Relaxed point defects in Cd2TaN3 (Cmc21)

Each is one defect in a periodic cell, named by the atoms that it adds and removes. Nearby atoms may have rearranged, and its site needn't be the most stable one. Unless it was free, the lattice is the bulk crystal's, which may come from another functional.

N in place of one Ta atom (Cd24N37Ta11, charge -2), loosely relaxed in r2SCAN:
72
Lattice="-10.5161 0 0 -5.2581 9.232 0 0 0 -11.402" pbc="T T T"
Ta -5.261 1.019 -11.378
Cd -3.453 4.128 -11.398
Cd -12.256 7.188 -11.356
Cd -8.779 7.187 -11.353
N -10.516 4.294 -9.721
N -5.255 6.805 -9.503
N -5.265 0.845 -9.41
N -1.157 1.042 -9.149
N -9.351 1.054 -9.132
N -6.845 4.135 -9.149
N -3.675 4.12 -9.141
N -12.092 7.342 -9.113
N -8.938 7.341 -9.108
N -10.515 1.645 -8.922
Cd -7.314 2.047 -8.576
Cd -3.171 2.048 -8.574
Ta -5.256 5.047 -8.601
Cd -12.183 5.072 -8.558
Cd -8.855 5.069 -8.554
Cd -14.102 8.148 -8.591
Cd -6.924 8.14 -8.589
Ta -10.515 8.284 -8.569
N -5.258 5.308 -6.628
N -10.514 8.419 -6.582
N -6.825 1.888 -6.376
N -3.685 1.881 -6.382
N -12.113 4.988 -6.302
N -8.923 4.993 -6.297
N -14.224 8.064 -6.323
N -6.808 8.068 -6.322
N -10.508 2.263 -6.024
Ta -5.258 0.984 -5.77
Cd -7.027 4.023 -5.751
Cd -3.495 4.021 -5.75
Ta -5.261 7.103 -5.765
Cd -8.781 0.98 -5.714
Cd -1.727 0.986 -5.707
Cd -12.28 7.123 -5.747
Cd -8.755 7.13 -5.743
Ta -10.518 4.079 -5.632
N -5.262 0.872 -3.771
N -5.262 6.957 -3.779
N -10.522 4.011 -3.611
N -6.801 4.205 -3.498
N -3.718 4.198 -3.494
N -12.069 7.381 -3.495
N -8.965 7.382 -3.491
N -8.932 1.142 -3.392
N -1.587 1.139 -3.386
Ta -10.517 2.133 -2.951
Cd -12.321 5.231 -2.925
Cd -8.714 5.231 -2.928
Ta -5.257 5.162 -2.923
Ta -10.516 8.314 -2.897
Cd -7.017 2.092 -2.818
Cd -3.502 2.089 -2.817
Cd -14.023 8.238 -2.844
Cd -7.008 8.232 -2.837
N -10.512 2.316 -0.947
N -5.255 5.337 -0.941
N -10.514 8.491 -0.904
N -12.145 5.131 -0.726
N -8.891 5.131 -0.731
N -14.222 8.096 -0.588
N -6.813 8.099 -0.577
N -6.839 1.961 -0.532
N -3.679 1.956 -0.534
Ta -10.517 4.22 -0.167
Cd -8.843 1.044 -0.087
Cd -1.672 1.048 -0.097
Ta -5.259 7.111 -0.059
Cd -7.064 4.132 -0.001

N in place of one Ta atom (Cd24N37Ta11, charge -4), loosely relaxed in r2SCAN:
72
Lattice="-10.5161 0 0 -5.2581 9.232 0 0 0 -11.402" pbc="T T T"
Cd -7.012 4.051 -11.379
Cd -3.5 4.06 -11.386
Cd -12.269 7.175 -11.353
Cd -8.753 7.173 -11.353
N -10.53 3.305 -9.592
N -5.253 0.846 -9.453
N -5.261 6.958 -9.475
N -9.32 1.301 -9.294
N -1.23 1.299 -9.267
N -6.837 4.215 -9.134
N -3.698 4.228 -9.142
N -12.102 7.33 -9.106
N -8.924 7.333 -9.104
N -10.524 2.039 -8.953
Cd -7.267 2.065 -8.611
Cd -3.254 2.098 -8.605
Cd -12.134 5.052 -8.621
Cd -8.905 5.056 -8.618
Ta -5.268 5.171 -8.605
Ta -10.516 8.294 -8.6
Cd -14.081 8.417 -8.605
Cd -6.933 8.4 -8.61
N -5.255 5.341 -6.629
N -10.512 8.449 -6.615
N -6.809 1.957 -6.36
N -3.702 1.953 -6.362
N -12.115 4.985 -6.36
N -8.924 4.992 -6.355
N -14.217 8.067 -6.332
N -6.81 8.068 -6.337
Cd -8.725 0.979 -5.787
Ta -5.257 1.009 -5.783
Cd -1.788 0.976 -5.787
Cd -12.272 7.121 -5.763
Cd -8.761 7.129 -5.758
Ta -5.258 7.123 -5.768
N -10.514 2.262 -5.688
Cd -7.022 4.079 -5.719
Cd -3.503 4.08 -5.713
Ta -10.518 4.148 -5.623
N -5.257 0.83 -3.799
N -5.26 6.948 -3.784
N -10.52 4.143 -3.649
N -1.615 1.079 -3.45
N -12.069 7.32 -3.493
N -8.97 7.317 -3.489
N -8.907 1.093 -3.449
N -6.815 4.226 -3.444
N -3.702 4.222 -3.436
Ta -10.523 2.115 -3.29
Cd -7.016 2.073 -2.858
Cd -3.494 2.073 -2.857
Ta -5.258 5.179 -2.885
Cd -14.017 8.216 -2.855
Cd -7.012 8.203 -2.859
Ta -10.517 8.276 -2.922
Cd -12.295 5.205 -2.754
Cd -8.735 5.201 -2.756
N -10.527 2.425 -1.26
N -5.256 5.343 -0.903
N -10.507 8.428 -0.939
N -6.82 1.911 -0.605
N -3.692 1.916 -0.608
N -14.206 8.092 -0.611
N -6.809 8.089 -0.615
N -12.08 5.024 -0.504
N -8.945 5.016 -0.506
Cd -8.906 1.09 -0.099
Cd -1.616 1.081 -0.082
Ta -10.514 3.949 -0.084
Ta -5.253 0.972 -0.036
Ta -5.252 7.137 -0.047

N in place of one Ta atom (Cd24N37Ta11, charge +1, atomic moments summing to 0.8 μB), loosely relaxed in r2SCAN:
72
Lattice="-10.5161 0 0 -5.2581 9.232 0 0 0 -11.402" pbc="T T T"
N -10.518 3.252 -9.527
N -5.259 6.962 -9.454
N -5.264 0.851 -9.418
N -10.518 1.919 -9.273
N -9.361 1.305 -9.203
N -1.163 1.299 -9.227
N -6.827 4.22 -9.178
N -3.689 4.219 -9.181
N -8.934 7.345 -9.162
N -12.109 7.361 -9.162
Cd -7.114 2.125 -8.573
Cd -3.401 2.126 -8.572
Ta -5.258 5.16 -8.603
Cd -14.084 8.281 -8.573
Ta -10.517 8.278 -8.587
Cd -6.957 8.273 -8.571
Cd -12.357 5.232 -8.48
Cd -8.693 5.215 -8.483
N -5.252 5.334 -6.634
N -10.514 8.41 -6.611
N -6.819 1.91 -6.38
N -3.694 1.905 -6.382
N -14.215 8.087 -6.355
N -6.819 8.085 -6.352
N -12.117 5.016 -6.318
N -8.913 5.015 -6.315
N -10.512 2.291 -6.067
Cd -8.775 1.011 -5.752
Ta -5.259 0.975 -5.782
Ta -5.26 7.136 -5.781
Cd -1.738 1.011 -5.749
Cd -7.018 4.045 -5.706
Cd -3.494 4.044 -5.702
Ta -10.517 4.111 -5.656
Cd -12.278 7.146 -5.686
Cd -8.758 7.147 -5.684
N -5.261 0.82 -3.792
N -5.259 6.963 -3.796
N -10.516 4.028 -3.639
N -6.81 4.226 -3.45
N -8.921 1.118 -3.428
N -1.595 1.117 -3.428
N -3.699 4.221 -3.443
N -12.069 7.311 -3.43
N -8.963 7.31 -3.427
Ta -10.516 2.113 -3.077
Cd -6.996 2.079 -2.889
Cd -3.518 2.075 -2.888
Ta -5.253 5.184 -2.903
Cd -14.03 8.218 -2.887
Cd -6.997 8.215 -2.885
Ta -10.514 8.276 -2.883
Cd -12.286 5.178 -2.81
Cd -8.737 5.177 -2.815
N -10.517 2.282 -1.05
N -5.254 5.384 -0.914
N -10.515 8.462 -0.888
N -6.811 1.97 -0.584
N -3.71 1.965 -0.587
N -14.21 8.11 -0.587
N -6.823 8.109 -0.582
N -12.054 5.003 -0.491
N -8.974 4.997 -0.505
Cd -8.765 1.033 -0.261
Cd -1.758 1.031 -0.252
Ta -10.516 3.965 -0.068
Ta -5.262 1.008 -0.009
Cd -6.989 4.113 -0.027
Cd -3.524 4.111 -0.031
Cd -12.257 7.173 -0.019
Cd -8.78 7.17 -0.019
Ta -5.259 7.159 -0.034

N in place of one Ta atom (Cd24N37Ta11, charge -1, atomic moments summing to 0.7 μB), loosely relaxed in r2SCAN:
72
Lattice="-10.5161 0 0 -5.2581 9.232 0 0 0 -11.402" pbc="T T T"
Ta -5.259 1.025 -11.392
Cd -12.254 7.183 -11.374
Cd -8.78 7.179 -11.375
N -10.514 4.16 -9.661
N -5.258 6.883 -9.471
N -5.258 0.85 -9.408
N -1.196 1.044 -9.155
N -6.834 4.171 -9.151
N -9.331 1.044 -9.142
N -3.682 4.166 -9.149
N -12.079 7.329 -9.13
N -8.956 7.319 -9.128
N -10.52 1.466 -9.045
Cd -7.151 2.072 -8.573
Cd -3.354 2.072 -8.571
Cd -8.865 5.048 -8.551
Cd -12.171 5.053 -8.557
Ta -5.257 5.098 -8.595
Ta -10.515 8.271 -8.568
Cd -14.049 8.098 -8.533
Cd -6.986 8.096 -8.536
N -5.257 5.324 -6.623
N -10.513 8.416 -6.586
N -6.823 1.892 -6.369
N -3.687 1.887 -6.371
N -12.113 5 -6.306
N -8.919 5.005 -6.3
N -14.219 8.08 -6.299
N -6.811 8.084 -6.3
N -10.506 2.276 -6.123
Ta -5.258 0.977 -5.762
Ta -5.26 7.116 -5.751
Cd -8.789 1.008 -5.714
Cd -1.717 1.014 -5.713
Cd -7.028 4.036 -5.739
Cd -3.49 4.038 -5.737
Ta -10.516 4.08 -5.658
Cd -12.273 7.122 -5.719
Cd -8.758 7.128 -5.715
N -5.261 0.862 -3.769
N -5.262 6.966 -3.766
N -10.521 3.991 -3.638
N -6.801 4.22 -3.485
N -3.715 4.215 -3.481
N -12.067 7.364 -3.47
N -8.965 7.363 -3.466
N -8.929 1.141 -3.388
N -1.587 1.14 -3.388
Ta -10.516 2.13 -2.948
Cd -12.299 5.21 -2.9
Cd -8.732 5.208 -2.904
Ta -5.256 5.173 -2.906
Cd -14.021 8.232 -2.856
Cd -7.009 8.229 -2.852
Ta -10.515 8.305 -2.888
Cd -7.007 2.101 -2.847
Cd -3.509 2.099 -2.849
N -10.515 2.304 -0.944
N -5.255 5.368 -0.922
N -10.513 8.494 -0.896
N -12.124 5.114 -0.692
N -8.907 5.108 -0.697
N -3.697 1.98 -0.551
N -14.218 8.116 -0.574
N -6.816 8.118 -0.566
N -6.821 1.984 -0.545
Cd -8.799 1.056 -0.198
Cd -1.718 1.057 -0.199
Ta -10.516 4.182 -0.12
Cd -7.05 4.149 -0.004
Cd -3.463 4.147 -0.003
Ta -5.259 7.143 -0.042

N in place of one Ta atom (Cd24N37Ta11, charge -3, atomic moments summing to 0.6 μB), loosely relaxed in r2SCAN:
72
Lattice="-10.5161 0 0 -5.2581 9.232 0 0 0 -11.402" pbc="T T T"
Cd -7.009 4.054 -11.395
Cd -12.275 7.177 -11.365
Cd -8.753 7.176 -11.366
N -10.527 3.351 -9.556
N -5.261 6.957 -9.476
N -5.26 0.832 -9.445
N -9.31 1.324 -9.251
N -1.227 1.321 -9.239
N -3.699 4.222 -9.153
N -6.828 4.218 -9.148
N -12.106 7.321 -9.111
N -8.925 7.315 -9.111
N -10.521 2.062 -8.935
Cd -7.252 2.085 -8.612
Cd -3.268 2.102 -8.608
Cd -12.172 5.056 -8.612
Cd -8.871 5.056 -8.613
Ta -5.262 5.169 -8.605
Ta -10.516 8.274 -8.596
Cd -14.1 8.408 -8.62
Cd -6.93 8.398 -8.623
N -5.254 5.337 -6.626
N -10.512 8.433 -6.612
N -6.81 1.944 -6.373
N -3.704 1.941 -6.374
N -12.111 4.982 -6.363
N -8.924 4.988 -6.361
N -14.217 8.07 -6.354
N -6.813 8.071 -6.355
Cd -8.728 0.976 -5.783
Ta -5.258 0.998 -5.788
Cd -1.785 0.977 -5.784
Cd -12.281 7.117 -5.755
Cd -8.753 7.123 -5.75
Ta -5.259 7.128 -5.779
N -10.511 2.257 -5.684
Cd -7.023 4.069 -5.72
Cd -3.497 4.07 -5.714
Ta -10.516 4.141 -5.621
N -5.26 0.828 -3.803
N -5.258 6.95 -3.795
N -10.517 4.15 -3.647
N -6.815 4.224 -3.452
N -12.072 7.319 -3.492
N -8.967 7.317 -3.487
N -8.908 1.094 -3.447
N -1.612 1.084 -3.45
N -3.698 4.22 -3.444
Ta -10.52 2.122 -3.289
Cd -7.018 2.071 -2.855
Cd -3.495 2.069 -2.854
Ta -5.256 5.178 -2.896
Cd -14.019 8.219 -2.854
Cd -7.008 8.208 -2.859
Ta -10.517 8.273 -2.921
Cd -12.293 5.204 -2.754
Cd -8.734 5.201 -2.753
N -10.523 2.417 -1.249
N -5.255 5.345 -0.913
N -10.511 8.427 -0.933
N -6.822 1.912 -0.602
N -3.694 1.914 -0.604
N -14.21 8.099 -0.609
N -6.811 8.095 -0.614
N -12.074 5.024 -0.498
N -8.948 5.017 -0.501
Cd -8.907 1.092 -0.078
Cd -1.617 1.083 -0.071
Ta -10.513 3.947 -0.083
Ta -5.254 7.138 -0.051
Ta -5.258 0.973 -0.031
Cd -3.501 4.059 0.001

Cd in place of one N atom (Cd25N35Ta12, charge +1), loosely relaxed in r2SCAN:
72
Lattice="-10.5161 0 0 -5.2581 9.232 0 0 0 -11.402" pbc="T T T"
Cd -8.729 7.148 -11.393
N -5.181 0.792 -9.49
N -10.562 3.934 -9.469
N -5.259 6.983 -9.47
Cd -9.135 1.176 -9.366
N -1.476 1.049 -9.19
N -3.832 4.238 -9.229
N -11.991 7.215 -9.205
N -6.906 4.205 -9.146
N -8.926 7.275 -9.143
Cd -3.528 2.102 -8.562
Ta -5.347 5.189 -8.614
Ta -10.475 8.23 -8.611
Cd -6.737 2.104 -8.498
Cd -8.835 5.131 -8.518
Cd -12.404 5.158 -8.521
Cd -13.916 7.921 -8.476
Cd -7.002 8.196 -8.524
Ta -11.189 2.507 -8.311
N -5.265 5.358 -6.626
N -10.504 8.434 -6.635
N -10.576 2.325 -6.443
N -6.85 1.953 -6.27
N -3.751 1.958 -6.289
N -8.988 5.043 -6.269
N -12.098 5.07 -6.253
N -14.215 8.113 -6.289
N -6.822 8.106 -6.284
Cd -8.812 1.035 -5.734
Ta -5.28 0.976 -5.735
Cd -7.041 4.117 -5.724
Cd -3.523 4.095 -5.702
Ta -5.272 7.139 -5.747
Cd -12.236 7.209 -5.683
Cd -8.763 7.179 -5.696
Cd -1.83 0.99 -5.65
Ta -10.542 4.141 -5.633
N -5.226 0.788 -3.764
N -5.279 6.948 -3.777
N -10.515 3.912 -3.667
N -6.83 4.246 -3.486
N -8.939 7.287 -3.452
N -8.931 1.122 -3.418
N -1.546 1.132 -3.432
N -3.723 4.198 -3.449
N -12.04 7.275 -3.446
Cd -6.943 2.107 -2.994
Cd -14.019 8.154 -2.988
Ta -10.506 2.089 -2.889
Cd -3.485 2.072 -2.858
Cd -12.308 5.145 -2.858
Ta -5.271 5.164 -2.894
Ta -10.489 8.237 -2.886
Cd -7.009 8.221 -2.853
Cd -8.747 5.165 -2.825
N -10.468 2.234 -0.904
N -5.288 5.327 -0.909
N -10.477 8.416 -0.904
N -6.687 1.995 -0.714
N -14.192 8.002 -0.702
Cd -8.575 0.918 -0.613
N -3.625 1.917 -0.613
N -12.072 4.985 -0.623
N -8.968 5.015 -0.586
N -6.793 8.077 -0.615
Ta -5.191 0.985 -0.077
Ta -10.522 4.048 -0.06
Ta -5.247 7.119 -0.066
Cd -1.701 0.981 -0.029
Cd -7.033 4.067 -0.005
Cd -3.51 4.074 -0.048
Cd -12.237 7.136 -0.042

Cd in place of one N atom (Cd25N35Ta12, charge +3), loosely relaxed in r2SCAN:
72
Lattice="-10.5161 0 0 -5.2581 9.232 0 0 0 -11.402" pbc="T T T"
Cd -3.526 4.108 -11.395
Ta -5.24 7.191 -11.377
Cd -8.452 0.261 -9.88
N -5.305 0.838 -9.448
N -10.481 3.792 -9.449
N -5.304 6.931 -9.396
N -6.892 4.192 -9.161
N -9.016 7.328 -9.159
N -12.17 7.362 -9.211
N -1.458 1.135 -9.136
N -3.734 4.207 -9.135
Ta -10.456 2.063 -8.593
Cd -3.48 2.069 -8.574
Cd -12.262 5.104 -8.63
Ta -5.324 5.117 -8.575
Cd -8.788 5.195 -8.556
Ta -10.564 8.274 -8.592
Cd -7.062 8.207 -8.509
Cd -6.914 2.148 -8.433
Cd -14.032 7.517 -8.077
N -10.513 2.265 -6.674
N -5.285 5.363 -6.596
N -10.542 8.446 -6.62
N -12.111 5.057 -6.38
N -3.71 1.955 -6.347
N -8.999 5.064 -6.324
N -6.82 8.102 -6.278
N -6.835 1.985 -6.227
N -14.211 8.075 -6.022
Ta -10.556 4.1 -5.813
Cd -8.757 1.021 -5.692
Ta -5.248 0.999 -5.746
Cd -1.797 1.004 -5.73
Cd -3.517 4.095 -5.7
Cd -7.071 4.15 -5.68
Cd -8.777 7.188 -5.682
Cd -12.159 7.132 -5.581
Ta -5.325 7.116 -5.641
N -5.208 0.805 -3.774
N -10.584 3.938 -3.844
N -5.344 6.983 -3.663
N -1.607 1.141 -3.505
N -3.745 4.244 -3.454
N -8.981 1.174 -3.389
N -6.864 4.287 -3.432
N -8.979 7.295 -3.435
N -12.079 7.294 -3.35
Cd -6.879 2.142 -3.05
Ta -10.614 2.157 -2.991
Cd -14.051 8.181 -2.986
Cd -8.825 5.16 -2.85
Ta -10.502 8.269 -2.858
Cd -3.503 2.113 -2.839
Cd -12.319 5.135 -2.83
Ta -5.289 5.188 -2.835
Cd -7.074 8.262 -2.796
Cd -8.722 1.209 -0.984
N -10.648 2.339 -1.008
N -5.233 5.421 -0.854
N -10.47 8.469 -0.877
N -6.74 2.013 -0.683
N -3.662 1.967 -0.582
N -12.09 5.043 -0.558
N -8.988 5.019 -0.594
N -6.795 8.111 -0.542
N -14.185 8.262 -0.425
Cd -12.225 7.175 -0.118
Ta -5.228 1.03 -0.045
Cd -1.75 1.018 -0.004
Ta -10.542 4.07 -0.05
Cd -7.022 4.123 -0.02
Cd -8.748 7.159 -0.001

Cd in place of one N atom (Cd25N35Ta12, charge -1), loosely relaxed in r2SCAN:
72
Lattice="-10.5161 0 0 -5.2581 9.232 0 0 0 -11.402" pbc="T T T"
Cd -8.771 7.111 -11.397
Cd -1.691 0.963 -11.301
Cd -7.031 4.03 -11.309
Cd -12.284 7.213 -11.341
Cd -9.537 0.108 -10.169
N -5.469 6.862 -9.591
N -5.268 0.8 -9.497
N -10.57 3.776 -9.454
N -3.754 4.274 -9.219
N -6.846 4.094 -9.052
N -12.044 7.295 -9.098
N -8.933 7.275 -9.149
N -1.771 1.263 -8.948
Cd -7.225 1.942 -8.555
Ta -10.6 1.986 -8.611
Cd -12.32 5.148 -8.607
Cd -8.794 5.108 -8.606
Ta -5.314 5.174 -8.61
Ta -10.477 8.261 -8.595
Cd -3.73 2.178 -8.533
Cd -6.993 8.224 -8.524
Cd -13.562 8.614 -8.003
N -10.47 2.253 -6.618
N -5.21 5.413 -6.625
N -10.488 8.436 -6.609
N -12.087 5.009 -6.379
N -8.972 5.052 -6.357
N -3.723 1.997 -6.295
N -6.769 8.115 -6.282
N -6.793 1.956 -6.165
N -14.125 8.099 -5.962
Cd -1.786 1.036 -5.823
Ta -10.518 4.067 -5.824
Cd -7.013 4.138 -5.826
Ta -5.224 0.983 -5.712
Cd -3.499 4.126 -5.7
Cd -8.723 7.162 -5.709
Ta -5.235 7.152 -5.676
Cd -8.767 1.105 -5.581
Cd -12.142 7.082 -5.613
N -10.552 3.935 -3.854
N -5.153 0.738 -3.742
N -5.3 6.94 -3.699
N -1.577 1.101 -3.586
N -6.857 4.244 -3.562
N -3.703 4.18 -3.46
N -8.967 7.221 -3.451
N -12.068 7.253 -3.38
N -8.939 1.169 -3.266
Cd -6.826 2.113 -3.07
Ta -10.619 2.146 -3.018
Ta -5.288 5.118 -2.927
Cd -14.026 8.169 -2.895
Ta -10.491 8.2 -2.861
Cd -7.059 8.235 -2.885
Cd -3.446 2.053 -2.823
Cd -12.29 5.113 -2.791
Cd -8.778 5.095 -2.834
N -10.791 2.398 -1.101
N -5.312 5.225 -0.963
Cd -8.674 1.346 -0.872
N -10.494 8.399 -0.888
N -6.615 2.024 -0.753
N -6.86 8.062 -0.659
N -3.588 1.886 -0.582
N -8.977 4.951 -0.575
N -14.26 8.023 -0.558
N -12.088 5.086 -0.53
Ta -5.183 0.974 -0.063
Ta -5.355 7.014 -0.126
Ta -10.574 4.041 -0.022
Cd -3.505 4.052 -0.045

Cd in place of one N atom (Cd25N35Ta12, charge +2, atomic moments summing to 0.7 μB), loosely relaxed in r2SCAN:
72
Lattice="-10.5161 0 0 -5.2581 9.232 0 0 0 -11.402" pbc="T T T"
N -5.254 0.805 -9.481
Cd -9.218 1.189 -9.52
N -5.251 6.966 -9.453
N -10.564 3.931 -9.442
N -1.498 1.092 -9.154
N -3.762 4.206 -9.192
N -12.051 7.306 -9.219
N -8.953 7.29 -9.154
N -6.877 4.203 -9.144
Cd -3.603 2.061 -8.58
Ta -5.307 5.165 -8.607
Cd -12.393 5.252 -8.587
Ta -10.496 8.247 -8.604
Cd -6.819 2.114 -8.471
Cd -8.803 5.154 -8.52
Cd -7.016 8.195 -8.537
Cd -13.97 7.967 -8.435
Ta -11.244 2.556 -8.257
N -5.243 5.343 -6.629
N -10.502 8.418 -6.626
N -10.5 2.29 -6.461
N -12.055 4.962 -6.353
N -6.825 1.938 -6.259
N -3.694 1.931 -6.318
N -8.953 5.036 -6.272
N -6.799 8.091 -6.303
N -14.183 8.083 -6.25
Cd -8.762 0.997 -5.675
Ta -5.243 0.967 -5.744
Cd -7.013 4.109 -5.714
Cd -3.502 4.074 -5.696
Cd -12.206 7.125 -5.705
Ta -5.261 7.122 -5.741
Cd -8.74 7.174 -5.687
Cd -1.792 0.957 -5.633
Ta -10.489 4.11 -5.638
N -5.204 0.785 -3.776
N -5.288 6.945 -3.771
N -10.512 3.91 -3.672
N -6.824 4.247 -3.477
N -3.713 4.202 -3.455
N -12.028 7.256 -3.475
N -8.927 1.118 -3.354
N -1.545 1.129 -3.427
N -8.929 7.287 -3.444
Cd -6.9 2.112 -3.008
Cd -14.006 8.112 -3.003
Ta -10.52 2.097 -2.877
Ta -5.264 5.163 -2.887
Ta -10.485 8.231 -2.897
Cd -3.479 2.075 -2.846
Cd -12.297 5.136 -2.839
Cd -8.743 5.163 -2.82
Cd -7.004 8.218 -2.829
N -10.516 2.251 -0.887
N -5.28 5.342 -0.902
N -10.497 8.431 -0.916
Cd -8.603 0.946 -0.779
N -6.72 2.01 -0.698
N -14.211 8.038 -0.685
N -3.659 1.93 -0.599
N -12.082 5.011 -0.597
N -8.98 5.017 -0.58
N -6.807 8.087 -0.584
Ta -5.228 0.994 -0.074
Ta -5.254 7.13 -0.052
Cd -12.254 7.167 -0.064
Cd -1.743 0.987 -0.017
Ta -10.535 4.065 -0.044
Cd -7.035 4.091 -0.007
Cd -3.521 4.085 -0.041
Cd -8.756 7.158 -0.002

Ta in place of one N atom (Cd24N35Ta13, charge +2), loosely relaxed in r2SCAN:
72
Lattice="-10.5161 0 0 -5.2581 9.232 0 0 0 -11.402" pbc="T T T"
Cd -1.91 0.944 -11.391
Cd -3.513 4.102 -11.39
Ta -5.363 1.051 -11.284
Cd -12.34 7.268 -11.342
Cd -9.164 0.755 -11.12
Ta -8.135 3.292 -10.296
N -10.176 3.668 -9.583
N -5.276 6.874 -9.489
N -5.176 0.814 -9.353
N -1.483 1.205 -9.176
N -3.753 4.182 -9.159
N -8.964 7.3 -9.186
N -6.969 4.216 -9.084
N -12.134 7.41 -9.11
Ta -10.305 1.877 -8.647
Ta -5.306 5.13 -8.612
Cd -6.975 8.241 -8.618
Cd -14.091 8.491 -8.566
Cd -3.427 2.082 -8.509
Cd -12.468 5.323 -8.549
Ta -10.506 8.252 -8.547
Cd -8.947 5.337 -8.289
Cd -7.23 1.698 -8.168
N -10.474 2.283 -6.685
N -5.24 5.309 -6.639
N -10.46 8.403 -6.562
N -12.032 5.01 -6.401
N -6.776 8.109 -6.37
N -3.668 1.941 -6.283
N -14.151 7.966 -6.315
N -8.938 5.063 -6.116
N -6.771 1.894 -5.965
Cd -8.88 0.89 -5.77
Cd -1.709 1.008 -5.774
Ta -10.531 4.026 -5.769
Cd -6.978 4.078 -5.85
Cd -3.439 4.08 -5.751
Ta -5.24 7.12 -5.793
Cd -12.208 7.131 -5.668
Ta -5.15 0.936 -5.65
Cd -8.685 7.266 -5.613
N -10.607 3.865 -3.784
N -5.237 6.994 -3.816
N -5.126 0.773 -3.658
N -9.024 1.101 -3.475
N -1.607 1.092 -3.525
N -6.747 4.18 -3.457
N -3.591 4.228 -3.517
Cd -7.044 1.943 -3.416
N -12.023 7.33 -3.425
N -8.926 7.263 -3.312
Cd -8.813 5.11 -3.228
Ta -5.123 5.213 -3.019
Ta -10.6 2.061 -2.939
Cd -13.986 8.231 -2.866
Cd -3.454 2.108 -2.801
Cd -12.239 5.205 -2.787
Ta -10.484 8.245 -2.769
Cd -6.964 8.219 -2.826
Cd -6.886 4.021 -1.206
N -10.786 2.275 -0.994
N -5.122 5.373 -1.048
N -10.588 8.512 -0.789
N -14.288 8.056 -0.663
N -3.854 1.974 -0.567
N -6.893 8.029 -0.575
N -12.126 5.152 -0.518
N -8.878 4.698 -0.429
N -7.034 2.111 -0.059
Ta -10.671 3.991 -0.086
Ta -5.3 7.088 -0.062
Cd -8.802 7.018 -0.014

Ta in place of one N atom (Cd24N35Ta13, charge +4), loosely relaxed in r2SCAN:
72
Lattice="-10.5161 0 0 -5.2581 9.232 0 0 0 -11.402" pbc="T T T"
Cd -1.94 0.949 -11.4
Cd -3.541 4.116 -11.381
Ta -5.383 1.065 -11.282
Cd -12.313 7.232 -11.321
Ta -8.082 3.438 -10.237
N -10.082 3.572 -9.565
N -5.251 6.884 -9.467
N -5.203 0.822 -9.351
N -1.45 1.213 -9.202
N -8.955 7.313 -9.21
N -3.747 4.178 -9.142
N -12.146 7.419 -9.091
N -6.978 4.259 -8.981
Ta -5.269 5.155 -8.573
Ta -10.5 8.246 -8.555
Cd -6.977 8.242 -8.605
Cd -14.143 8.453 -8.595
Ta -10.331 1.843 -8.537
Cd -3.416 2.077 -8.512
Cd -12.502 5.352 -8.509
Cd -7.234 1.574 -8.312
Cd -8.967 5.414 -8.212
N -10.503 2.239 -6.653
N -5.205 5.312 -6.615
N -10.448 8.382 -6.572
N -12.027 5.001 -6.379
N -6.768 8.106 -6.367
N -3.693 1.93 -6.3
N -14.142 7.982 -6.306
N -6.838 1.846 -6.116
N -8.937 5.047 -6.069
Cd -6.958 4.038 -5.905
Ta -5.229 7.127 -5.78
Cd -8.883 0.862 -5.707
Ta -5.191 0.928 -5.702
Cd -1.773 0.975 -5.713
Ta -10.542 4.022 -5.749
Cd -3.432 4.053 -5.717
Cd -12.203 7.13 -5.661
Cd -8.675 7.288 -5.597
N -10.604 3.851 -3.77
N -5.247 6.987 -3.805
N -5.171 0.781 -3.71
N -1.62 1.104 -3.476
Cd -7.057 1.955 -3.451
N -6.745 4.169 -3.49
N -3.582 4.226 -3.491
N -9.028 1.069 -3.395
Cd -8.793 5.14 -3.351
N -12.011 7.301 -3.413
N -8.929 7.288 -3.292
Ta -5.123 5.202 -3.013
Ta -10.606 2.06 -2.917
Cd -13.986 8.136 -2.901
Cd -3.503 2.099 -2.803
Cd -12.227 5.185 -2.757
Cd -6.958 8.215 -2.804
Ta -10.497 8.262 -2.779
Cd -6.963 4.061 -1.263
N -5.157 5.378 -1.038
N -10.701 2.23 -0.933
N -10.62 8.55 -0.795
N -14.262 8.053 -0.625
N -3.877 1.983 -0.55
N -12.112 5.108 -0.477
N -6.872 8.051 -0.548
Cd -8.936 0.913 -0.37
N -8.88 4.744 -0.351
N -7.092 2.165 -0.023
Ta -10.65 3.975 -0.041
Cd -8.802 7.057 -0.038
Ta -5.293 7.1 -0.046
